Relaxed surfaces of AcGaO (Cmcm)

Miller indices refer to the conventional cell with roughly a = 4.2 Å, b = 15.4 Å, c = 4.3 Å. A slab's termination, or an adsorbate's site, needn't be the most stable one. Unless it was free, the lattice is the bulk crystal's, which may come from another functional.

A (130) slab (10 Ac, 10 Ga and 10 O atoms), relaxed in r2SCAN+rVV10:
30
Lattice="4.3499 0 0 0 9.8938 0 0 0 30.2967" pbc="T T F"
O 1.087 6.589 7.808
Ac 3.262 7.577 8.384
Ga 1.087 0.39 8.903
Ac 1.087 4.432 8.859
O 3.262 5.383 9.414
Ga 3.262 1.302 9.479
Ga 1.087 8.404 11.061
O 1.087 4.485 11.224
Ga 3.262 9.305 11.725
Ac 3.262 5.437 11.991
Ac 1.087 2.176 12.141
O 3.262 3.115 12.872
O 1.087 1.721 14.518
Ga 1.087 5.514 14.829
Ac 1.087 9.156 14.989
Ac 3.262 2.627 15.308
Ga 3.262 6.269 15.468
O 3.262 0.169 15.779
O 1.087 8.668 17.424
Ac 3.262 9.607 18.156
Ac 1.087 6.347 18.305
Ga 1.087 2.478 18.571
O 3.262 7.298 19.073
Ga 3.262 3.379 19.235
Ga 1.087 0.588 20.818
O 1.087 6.401 20.882
Ga 3.262 1.5 21.394
Ac 3.262 7.352 21.438
Ac 1.087 4.206 21.913
O 3.262 5.195 22.489

A (150) slab (10 Ac, 10 Ga and 10 O atoms), relaxed in r2SCAN+rVV10 with the first 10 atoms held:
30
Lattice="4.3499 0 0 0 12.9723 0 0 0 27.8947" pbc="T T F"
Ga 1.087 10.977 11.764
Ga 3.262 11.576 12.588
O 1.087 3.975 12.838
Ac 1.087 1.516 13.023
Ac 3.262 4.673 13.797
O 3.262 2.214 13.982
Ga 1.087 7.585 14.233
Ga 3.262 8.185 15.057
O 1.087 0.584 15.307
Ac 1.087 11.097 15.492
Ac 1.087 8.727 8.227
O 1.087 11.04 8.185
O 3.262 9.21 9.075
Ac 3.262 11.77 9.069
Ga 1.087 1.53 9.408
Ga 3.262 2.296 9.978
O 1.087 7.446 10.259
Ac 1.087 4.965 10.628
Ac 3.262 8.17 11.409
O 3.262 5.683 11.514
Ac 3.262 1.257 16.234
O 3.262 11.763 16.536
Ga 3.262 4.742 17.274
O 1.087 10.141 17.837
Ac 1.087 7.634 17.887
Ga 1.087 3.729 18.021
O 3.262 8.398 18.737
Ac 3.262 10.772 18.695
Ga 1.087 1.283 19.129
Ga 3.262 2.627 19.49
